Relaxed structures from a DFT study of Ir on Rh's site at the intrinsic stacking fault on (111) in Rh (Fm-3m)

They can include metastable forms and reference structures, such as a clean host or a free molecule. Learned potentials proposed many of the starting structures, and made any amorphous part.

A guest at one site (IrRh131), relaxed in r2SCAN:
132
Lattice="8.0634 -4.6554 0 0 9.3109 0 0 0 24.1441" pbc="T T T"
Rh 4.032 -2.328 -0.002
Rh 6.72 -2.328 -0.002
Rh 0 0 -0.001
Rh 2.688 0 -0.001
Rh 5.376 0 -0.002
Rh 1.344 2.328 -0.001
Rh 4.031 2.328 -0.002
Rh 6.72 2.328 -0.002
Rh 0 4.655 -0.002
Rh 2.688 4.655 -0.002
Rh 5.376 4.655 -0.002
Rh 1.344 6.983 -0.002
Rh 5.376 -3.104 2.191
Rh 1.344 -0.776 2.192
Rh 4.032 -0.776 2.193
Rh 6.72 -0.776 2.191
Rh 0 1.552 2.192
Rh 2.688 1.552 2.192
Rh 5.375 1.552 2.191
Rh 1.344 3.88 2.193
Rh 4.031 3.879 2.191
Rh 6.719 3.879 2.193
Rh 0 6.207 2.191
Rh 2.688 6.207 2.191
Rh 6.72 -3.879 4.387
Rh 2.687 -1.552 4.387
Rh 5.375 -1.551 4.384
Rh 1.344 0.776 4.387
Rh 4.032 0.776 4.387
Rh 6.72 0.776 4.386
Rh 0 3.103 4.387
Rh 2.688 3.103 4.387
Rh 5.377 3.104 4.384
Rh 1.344 5.43 4.384
Rh 4.032 5.431 4.386
Rh 0.001 7.759 4.387
Rh 4.032 -2.328 6.583
Rh 6.719 -2.327 6.582
Rh 0 0 6.584
Rh 2.688 0 6.584
Rh 5.376 0 6.583
Rh 1.344 2.328 6.584
Rh 4.032 2.328 6.582
Rh 6.719 2.328 6.583
Rh 0 4.655 6.583
Rh 2.688 4.655 6.583
Rh 5.376 4.655 6.583
Rh 1.344 6.983 6.582
Rh 5.376 -3.104 8.775
Rh 1.344 -0.772 8.783
Rh 4.038 -0.78 8.771
Rh 6.72 -0.776 8.775
Rh 0.004 1.55 8.783
Rh 2.684 1.55 8.783
Rh 5.376 1.551 8.775
Rh 1.344 3.887 8.771
Rh 4.031 3.88 8.775
Rh 6.713 3.876 8.771
Rh 0 6.207 8.775
Rh 2.688 6.207 8.775
Rh 6.722 -3.881 10.965
Rh 5.377 -1.553 10.965
Rh 2.687 -1.549 10.965
Ir 1.344 0.776 10.969
Rh 4.029 0.775 10.965
Rh 6.72 0.776 10.966
Rh 0.002 3.102 10.965
Rh 2.685 3.102 10.965
Rh 5.374 3.103 10.965
Rh 1.344 5.433 10.965
Rh 4.032 5.431 10.966
Rh 0 7.762 10.965
Rh 5.375 -3.104 13.176
Rh 1.344 -0.776 13.169
Rh 4.037 -0.779 13.181
Rh 6.72 -0.775 13.176
Rh 0 1.552 13.169
Rh 2.688 1.552 13.169
Rh 5.376 1.551 13.176
Rh 1.344 3.886 13.181
Rh 4.031 3.88 13.176
Rh 6.714 3.876 13.181
Rh -0.001 6.207 13.176
Rh 2.689 6.207 13.176
Rh 6.72 -3.88 15.365
Rh 2.688 -1.551 15.365
Rh 5.377 -1.553 15.367
Rh 1.344 0.776 15.37
Rh 4.031 0.775 15.365
Rh 6.72 0.776 15.366
Rh 0.001 3.103 15.365
Rh 2.687 3.103 15.365
Rh 5.374 3.103 15.367
Rh 1.344 5.433 15.367
Rh 4.032 5.431 15.366
Rh 0 7.76 15.365
Rh 4.032 -2.328 17.558
Rh 6.72 -2.328 17.556
Rh -0.001 0 17.557
Rh 2.688 0 17.557
Rh 5.376 0 17.558
Rh 1.344 2.328 17.557
Rh 4.031 2.328 17.556
Rh 6.719 2.327 17.558
Rh 0 4.656 17.558
Rh 2.688 4.656 17.558
Rh 5.375 4.655 17.558
Rh 1.344 6.984 17.556
Rh 5.376 -3.104 19.754
Rh 1.344 -0.776 19.754
Rh 4.032 -0.776 19.755
Rh 6.719 -0.776 19.754
Rh 0 1.552 19.754
Rh 2.688 1.552 19.754
Rh 5.376 1.552 19.754
Rh 1.344 3.879 19.755
Rh 4.032 3.88 19.754
Rh 6.72 3.88 19.755
Rh 0 6.207 19.754
Rh 2.688 6.207 19.754
Rh 6.72 -3.879 21.949
Rh 2.688 -1.552 21.949
Rh 5.376 -1.552 21.949
Rh 1.344 0.776 21.948
Rh 4.032 0.776 21.949
Rh 6.72 0.776 21.949
Rh 0 3.103 21.949
Rh 2.688 3.103 21.949
Rh 5.375 3.104 21.949
Rh 1.344 5.432 21.949
Rh 4.032 5.431 21.949
Rh 0 7.759 21.949

A guest at one site (IrRh131), relaxed in r2SCAN:
132
Lattice="8.0634 -4.6554 0 0 9.3109 0 0 0 24.1441" pbc="T T T"
Rh 0 0 -0.001
Rh 2.688 0 -0.002
Rh 5.376 0 -0.001
Rh 1.344 2.328 -0.002
Rh 4.032 2.328 -0.002
Rh 2.688 4.656 -0.001
Rh 5.376 -3.104 2.192
Rh 1.344 -0.776 2.192
Rh 4.031 -0.776 2.192
Rh 6.719 -0.775 2.19
Rh 0 1.552 2.192
Rh 2.688 1.552 2.192
Rh 5.375 1.552 2.192
Rh 1.344 3.879 2.192
Rh 4.032 3.879 2.192
Rh 6.72 3.88 2.19
Rh 0 6.207 2.192
Rh 2.688 6.206 2.19
Rh 6.72 -3.879 4.386
Rh 5.376 -1.552 4.386
Rh 8.062 -1.551 4.384
Rh 1.344 0.776 4.387
Rh 4.032 0.776 4.387
Rh 6.72 0.776 4.386
Rh 2.688 3.104 4.387
Rh 5.377 3.104 4.384
Rh 1.344 5.431 4.386
Rh 4.032 5.431 4.386
Rh 0 7.759 4.386
Rh 2.688 7.758 4.384
Rh 4.032 -2.328 6.584
Rh 6.719 -2.328 6.584
Rh 2.688 0.003 6.588
Rh 5.381 -0.003 6.58
Rh 1.347 2.326 6.588
Rh 4.029 2.326 6.588
Rh 6.72 2.327 6.584
Rh 0 4.656 6.584
Rh 2.688 4.662 6.58
Rh 5.375 4.656 6.584
Rh 8.058 4.652 6.58
Rh 1.343 6.983 6.584
Rh 5.376 -3.104 8.776
Rh 1.346 -0.773 8.775
Rh 4.03 -0.773 8.775
Rh 6.72 -0.776 8.775
Rh 0.004 1.552 8.775
Ir 2.688 1.552 8.781
Rh 5.372 1.552 8.775
Rh 1.346 3.876 8.775
Rh 4.03 3.876 8.775
Rh 6.719 3.879 8.775
Rh 0 6.207 8.776
Rh 2.688 6.207 8.775
Rh 6.719 -3.879 10.965
Rh 5.376 -1.552 10.965
Rh 8.059 -1.549 10.971
Rh 1.342 0.775 10.962
Rh 4.034 0.775 10.962
Rh 6.72 0.776 10.965
Rh 2.688 3.106 10.962
Rh 5.38 3.106 10.971
Rh 1.343 5.432 10.965
Rh 4.032 5.432 10.965
Rh 0 7.758 10.965
Rh 2.688 7.754 10.971
Rh 5.376 -3.104 13.176
Rh 1.344 -0.776 13.176
Rh 4.032 -0.776 13.176
Rh 6.72 -0.776 13.177
Rh 0 1.552 13.176
Rh 2.688 1.552 13.179
Rh 5.376 1.552 13.176
Rh 1.344 3.879 13.176
Rh 4.032 3.879 13.176
Rh 6.72 3.88 13.177
Rh 0 6.207 13.176
Rh 2.688 6.207 13.177
Rh 6.72 -3.879 15.365
Rh 2.688 -1.552 15.367
Rh 5.375 -1.552 15.365
Rh 1.344 0.776 15.365
Rh 4.032 0.776 15.365
Rh 6.719 0.776 15.365
Rh 0 3.104 15.367
Rh 2.688 3.104 15.365
Rh 5.376 3.104 15.367
Rh 1.344 5.431 15.365
Rh 4.032 5.431 15.365
Rh 0 7.759 15.365
Rh 4.032 -2.328 17.557
Rh 6.719 -2.328 17.557
Rh 0 0 17.557
Rh 2.688 0 17.557
Rh 5.376 0 17.557
Rh 1.344 2.328 17.557
Rh 4.032 2.328 17.557
Rh 6.72 2.328 17.557
Rh 0 4.656 17.557
Rh 2.688 4.655 17.557
Rh 5.376 4.656 17.557
Rh 1.344 6.983 17.557
Rh 5.376 -3.104 19.754
Rh 1.344 -0.776 19.755
Rh 4.032 -0.776 19.755
Rh 6.72 -0.776 19.754
Rh 0 1.552 19.755
Rh 2.688 1.552 19.754
Rh 5.375 1.552 19.755
Rh 1.344 3.879 19.755
Rh 4.032 3.879 19.755
Rh 6.719 3.879 19.754
Rh 0 6.207 19.754
Rh 2.688 6.207 19.754
Rh 6.72 -3.88 21.948
Rh 2.688 -1.552 21.948
Rh 5.376 -1.552 21.948
Rh 1.344 0.776 21.949
Rh 4.032 0.776 21.949
Rh 6.719 0.776 21.948
Rh 0 3.104 21.948
Rh 2.688 3.104 21.949
Rh 5.375 3.104 21.948
Rh 1.344 5.431 21.948
Rh 4.032 5.431 21.948
Rh 0 7.759 21.948
Rh 4.032 -2.328 24.141
Rh 6.719 -2.328 24.141
Rh 6.72 2.328 24.141
Rh 0 4.655 24.141
Rh 5.376 4.655 24.141
Rh 1.344 6.983 24.141

A guest at one site (IrRh131), relaxed in r2SCAN:
132
Lattice="8.0634 -4.6554 0 0 9.3109 0 0 0 24.1441" pbc="T T T"
Rh 6.719 -2.328 -0.002
Rh 0 0 -0.002
Rh 2.688 0 -0.002
Rh 5.376 0 -0.002
Rh 1.344 2.327 -0.002
Rh 6.72 2.328 -0.002
Rh 2.688 4.655 -0.002
Rh 5.376 4.656 -0.002
Rh 1.344 6.983 -0.002
Rh 5.374 -3.103 2.19
Rh 1.344 -0.776 2.192
Rh 4.032 -0.776 2.191
Rh 6.72 -0.776 2.191
Rh 0 1.552 2.192
Rh 2.689 1.552 2.19
Rh 5.376 1.552 2.191
Rh 1.344 3.88 2.191
Rh 4.032 3.879 2.191
Rh 6.72 3.88 2.192
Rh 0 6.206 2.19
Rh 2.688 6.207 2.191
Rh 6.722 -3.881 4.39
Rh 2.693 -1.555 4.382
Rh 5.376 -1.552 4.386
Rh 1.342 0.775 4.39
Rh 4.032 0.776 4.386
Rh 6.719 0.776 4.386
Rh 0 3.11 4.382
Rh 2.688 3.104 4.386
Rh 5.37 3.101 4.382
Rh 1.344 5.431 4.386
Rh 4.032 5.431 4.386
Rh 0 7.762 4.39
Rh 4.032 -2.328 6.584
Rh 6.721 -2.331 6.584
Ir 0 0 6.584
Rh 2.684 0 6.584
Rh 5.376 0 6.584
Rh 1.342 2.325 6.584
Rh 4.032 2.328 6.584
Rh 6.721 2.331 6.584
Rh 0 4.655 6.584
Rh 2.688 4.655 6.584
Rh 5.379 4.655 6.584
Rh 1.342 6.986 6.584
Rh 5.371 -3.101 8.78
Rh 1.341 -0.774 8.772
Rh 4.032 -0.775 8.776
Rh 6.719 -0.776 8.776
Rh 0 1.549 8.772
Rh 2.693 1.555 8.78
Rh 5.376 1.551 8.776
Rh 1.345 3.879 8.776
Rh 4.032 3.88 8.776
Rh 6.722 3.881 8.772
Rh 0 6.201 8.78
Rh 2.687 6.207 8.776
Rh 6.72 -3.88 10.965
Rh 2.69 -1.553 10.968
Rh 5.376 -1.552 10.967
Rh 1.343 0.775 10.965
Rh 4.032 0.776 10.967
Rh 6.72 0.776 10.967
Rh 0 3.106 10.968
Rh 2.688 3.104 10.967
Rh 5.374 3.103 10.968
Rh 1.344 5.431 10.967
Rh 4.032 5.431 10.967
Rh 0 7.76 10.965
Rh 5.376 -3.104 13.176
Rh 1.344 -0.776 13.175
Rh 4.032 -0.776 13.177
Rh 6.72 -0.776 13.177
Rh 0 1.552 13.175
Rh 2.688 1.552 13.176
Rh 5.376 1.552 13.177
Rh 1.344 3.88 13.177
Rh 4.032 3.879 13.177
Rh 6.719 3.879 13.175
Rh 0 6.207 13.176
Rh 2.688 6.207 13.177
Rh 6.72 -3.88 15.365
Rh 2.688 -1.552 15.365
Rh 5.375 -1.552 15.366
Rh 1.344 0.776 15.365
Rh 4.032 0.776 15.366
Rh 6.72 0.776 15.366
Rh 0 3.103 15.365
Rh 2.688 3.104 15.366
Rh 5.376 3.104 15.365
Rh 1.344 5.431 15.366
Rh 4.032 5.432 15.366
Rh 0 7.759 15.365
Rh 4.032 -2.328 17.557
Rh 6.72 -2.328 17.557
Rh 0 0 17.557
Rh 2.688 0 17.557
Rh 5.376 0 17.557
Rh 1.344 2.328 17.557
Rh 4.032 2.328 17.557
Rh 6.72 2.328 17.557
Rh 0 4.655 17.557
Rh 2.688 4.655 17.557
Rh 5.376 4.655 17.557
Rh 1.344 6.983 17.557
Rh 5.376 -3.104 19.754
Rh 1.344 -0.776 19.755
Rh 4.032 -0.776 19.754
Rh 6.72 -0.776 19.754
Rh 0 1.552 19.755
Rh 2.688 1.552 19.754
Rh 5.376 1.552 19.754
Rh 1.344 3.88 19.754
Rh 4.032 3.88 19.754
Rh 6.719 3.879 19.755
Rh 0 6.207 19.754
Rh 2.688 6.207 19.754
Rh 6.72 -3.88 21.948
Rh 2.688 -1.552 21.949
Rh 5.376 -1.552 21.948
Rh 1.344 0.776 21.948
Rh 4.032 0.776 21.948
Rh 6.72 0.776 21.948
Rh 0 3.104 21.949
Rh 2.688 3.104 21.948
Rh 5.375 3.103 21.949
Rh 1.344 5.431 21.948
Rh 4.032 5.431 21.948
Rh 0 7.759 21.948
Rh 4.031 -2.327 24.14
Rh 4.033 2.328 24.14
Rh 0 4.654 24.14

A guest at one site (IrRh131), relaxed in r2SCAN:
132
Lattice="8.0634 -4.6554 0 0 9.3109 0 0 0 24.1441" pbc="T T T"
Rh 4.032 -2.328 -0.002
Rh 6.719 -2.328 -0.002
Rh 2.688 0.002 0.002
Rh 1.346 2.327 0.002
Rh 4.03 2.327 0.002
Rh 6.72 2.327 -0.002
Rh 0 4.656 -0.002
Rh 5.375 4.656 -0.002
Rh 1.344 6.983 -0.002
Rh 5.376 -3.104 2.192
Rh 1.346 -0.773 2.192
Rh 4.03 -0.773 2.192
Rh 6.72 -0.776 2.193
Rh 0.004 1.552 2.192
Ir 2.688 1.552 2.192
Rh 5.372 1.552 2.192
Rh 1.346 3.876 2.192
Rh 4.03 3.876 2.192
Rh 6.72 3.88 2.193
Rh 0 6.207 2.192
Rh 2.688 6.207 2.193
Rh 6.719 -3.879 4.387
Rh 5.375 -1.552 4.387
Rh 8.058 -1.549 4.391
Rh 1.346 0.777 4.383
Rh 4.03 0.777 4.383
Rh 6.72 0.776 4.387
Rh 2.688 3.101 4.383
Rh 5.381 3.107 4.391
Rh 1.344 5.431 4.387
Rh 4.032 5.431 4.387
Rh 0 7.759 4.387
Rh 2.688 7.753 4.391
Rh 4.032 -2.328 6.585
Rh 6.72 -2.328 6.585
Rh 2.688 0 6.584
Rh 5.377 -0.001 6.587
Rh 1.344 2.328 6.584
Rh 4.032 2.328 6.584
Rh 6.719 2.328 6.585
Rh 0 4.655 6.585
Rh 2.688 4.657 6.587
Rh 5.376 4.655 6.585
Rh 8.062 4.655 6.587
Rh 1.344 6.983 6.585
Rh 5.376 -3.104 8.776
Rh 1.344 -0.776 8.776
Rh 4.032 -0.776 8.776
Rh 6.721 -0.777 8.779
Rh 0 1.551 8.776
Rh 2.688 1.552 8.776
Rh 5.375 1.551 8.776
Rh 1.344 3.88 8.776
Rh 4.031 3.88 8.776
Rh 6.718 3.879 8.779
Rh 0 6.207 8.776
Rh 2.688 6.209 8.779
Rh 6.72 -3.88 10.967
Rh 2.688 -1.552 10.965
Rh 5.376 -1.552 10.967
Rh 1.344 0.776 10.965
Rh 4.032 0.776 10.965
Rh 6.719 0.776 10.967
Rh -0.001 3.104 10.965
Rh 2.688 3.103 10.965
Rh 5.376 3.104 10.965
Rh 1.344 5.431 10.967
Rh 4.032 5.431 10.967
Rh 0 7.759 10.967
Rh 5.376 -3.104 13.176
Rh 1.344 -0.776 13.175
Rh 4.032 -0.776 13.175
Rh 6.72 -0.776 13.176
Rh 0 1.552 13.175
Rh 2.688 1.552 13.175
Rh 5.375 1.552 13.175
Rh 1.344 3.879 13.175
Rh 4.032 3.879 13.175
Rh 6.72 3.88 13.176
Rh 0 6.207 13.176
Rh 2.688 6.207 13.176
Rh 6.72 -3.879 15.365
Rh 2.688 -1.552 15.365
Rh 5.376 -1.552 15.365
Rh 1.344 0.776 15.365
Rh 4.032 0.776 15.365
Rh 6.719 0.776 15.365
Rh 0 3.103 15.365
Rh 2.688 3.104 15.365
Rh 5.375 3.103 15.365
Rh 1.344 5.431 15.365
Rh 4.032 5.431 15.365
Rh 0 7.759 15.365
Rh 4.032 -2.328 17.556
Rh 6.719 -2.328 17.556
Rh 0 0 17.557
Rh 2.688 0 17.557
Rh 5.376 0 17.557
Rh 1.344 2.328 17.557
Rh 4.032 2.328 17.557
Rh 6.72 2.328 17.556
Rh 0 4.655 17.556
Rh 2.688 4.656 17.557
Rh 5.376 4.655 17.556
Rh 1.344 6.983 17.556
Rh 5.376 -3.104 19.754
Rh 1.344 -0.776 19.754
Rh 4.031 -0.776 19.754
Rh 6.719 -0.775 19.751
Rh 0 1.552 19.754
Rh 2.688 1.552 19.754
Rh 5.376 1.552 19.754
Rh 1.344 3.879 19.754
Rh 4.032 3.879 19.754
Rh 6.721 3.88 19.751
Rh 0 6.207 19.754
Rh 2.688 6.206 19.751
Rh 6.719 -3.88 21.948
Rh 5.376 -1.552 21.948
Rh 8.062 -1.551 21.946
Rh 1.344 0.776 21.949
Rh 4.032 0.776 21.949
Rh 6.72 0.776 21.948
Rh 2.688 3.103 21.949
Rh 5.377 3.104 21.946
Rh 1.344 5.431 21.948
Rh 4.032 5.431 21.948
Rh 0 7.759 21.948
Rh 2.688 7.758 21.946
Rh 5.381 -0.003 24.138
Rh 2.688 4.662 24.138
Rh 8.058 4.652 24.138

A guest at one site (IrRh131), relaxed in r2SCAN:
132
Lattice="8.0634 -4.6554 0 0 9.3109 0 0 0 24.1441" pbc="T T T"
Rh 4.032 -2.328 -0.002
Rh 6.721 -2.331 -0.002
Ir 0 0 -0.002
Rh 2.684 0 -0.002
Rh 5.376 0 -0.002
Rh 1.342 2.325 -0.002
Rh 4.032 2.328 -0.002
Rh 6.721 2.331 -0.002
Rh 0 4.655 -0.002
Rh 2.688 4.655 -0.002
Rh 5.379 4.655 -0.002
Rh 1.342 6.986 -0.002
Rh 5.37 -3.101 2.196
Rh 1.342 -0.775 2.189
Rh 4.032 -0.776 2.193
Rh 6.719 -0.776 2.193
Rh 0 1.55 2.189
Rh 2.693 1.555 2.196
Rh 5.376 1.552 2.193
Rh 1.344 3.879 2.193
Rh 4.032 3.88 2.193
Rh 6.722 3.881 2.189
Rh 0 6.201 2.196
Rh 2.688 6.207 2.193
Rh 6.72 -3.88 4.387
Rh 2.689 -1.553 4.389
Rh 5.376 -1.552 4.388
Rh 1.344 0.776 4.387
Rh 4.032 0.776 4.388
Rh 6.72 0.776 4.388
Rh 0 3.105 4.389
Rh 2.688 3.104 4.388
Rh 5.374 3.103 4.389
Rh 1.344 5.431 4.388
Rh 4.032 5.431 4.388
Rh 0 7.759 4.387
Rh 4.033 -2.328 6.587
Rh 6.72 -2.328 6.584
Rh 0 0 6.584
Rh 2.688 0 6.584
Rh 5.376 0 6.585
Rh 1.343 2.328 6.584
Rh 4.031 2.327 6.587
Rh 6.719 2.328 6.584
Rh 0 4.656 6.587
Rh 2.688 4.655 6.585
Rh 5.376 4.655 6.584
Rh 1.344 6.983 6.584
Rh 5.375 -3.103 8.776
Rh 1.344 -0.776 8.776
Rh 4.032 -0.776 8.777
Rh 6.72 -0.776 8.777
Rh 0 1.552 8.776
Rh 2.688 1.552 8.776
Rh 5.376 1.552 8.777
Rh 1.344 3.88 8.777
Rh 4.032 3.88 8.777
Rh 6.72 3.88 8.776
Rh 0 6.207 8.776
Rh 2.688 6.207 8.777
Rh 6.72 -3.88 10.965
Rh 2.688 -1.552 10.966
Rh 5.376 -1.552 10.966
Rh 1.344 0.776 10.965
Rh 4.032 0.776 10.966
Rh 6.72 0.776 10.966
Rh 0 3.103 10.966
Rh 2.688 3.104 10.966
Rh 5.376 3.104 10.966
Rh 1.344 5.431 10.966
Rh 4.032 5.431 10.966
Rh 0 7.759 10.965
Rh 5.376 -3.104 13.175
Rh 1.344 -0.776 13.176
Rh 4.032 -0.776 13.175
Rh 6.72 -0.776 13.175
Rh 0 1.552 13.176
Rh 2.688 1.552 13.175
Rh 5.376 1.552 13.175
Rh 1.344 3.879 13.175
Rh 4.032 3.879 13.175
Rh 6.72 3.88 13.176
Rh 0 6.208 13.175
Rh 2.688 6.207 13.175
Rh 6.72 -3.88 15.365
Rh 2.688 -1.552 15.365
Rh 5.376 -1.552 15.364
Rh 1.344 0.776 15.365
Rh 4.032 0.776 15.364
Rh 6.72 0.776 15.364
Rh 0 3.104 15.365
Rh 2.688 3.104 15.364
Rh 5.375 3.103 15.365
Rh 1.344 5.431 15.364
Rh 4.032 5.431 15.364
Rh 0 7.759 15.365
Rh 4.031 -2.327 17.554
Rh 6.719 -2.328 17.557
Rh 0 0 17.557
Rh 2.688 0 17.557
Rh 5.376 0 17.556
Rh 1.344 2.327 17.557
Rh 4.033 2.328 17.554
Rh 6.72 2.328 17.557
Rh 0 4.654 17.554
Rh 2.688 4.655 17.556
Rh 5.376 4.656 17.557
Rh 1.343 6.983 17.557
Rh 5.374 -3.103 19.752
Rh 1.344 -0.776 19.754
Rh 4.032 -0.776 19.753
Rh 6.72 -0.776 19.753
Rh 0 1.552 19.754
Rh 2.689 1.553 19.752
Rh 5.376 1.552 19.753
Rh 1.344 3.88 19.753
Rh 4.032 3.879 19.753
Rh 6.72 3.88 19.754
Rh 0 6.206 19.752
Rh 2.688 6.207 19.753
Rh 2.693 -1.555 21.944
Rh 5.376 -1.552 21.948
Rh 4.032 0.776 21.948
Rh 6.719 0.776 21.948
Rh 0 3.11 21.944
Rh 2.688 3.104 21.948
Rh 5.37 3.101 21.944
Rh 1.344 5.431 21.948
Rh 4.032 5.431 21.948
Rh 6.722 -3.881 21.952
Rh 1.342 0.775 21.952
Rh 0 7.761 21.952
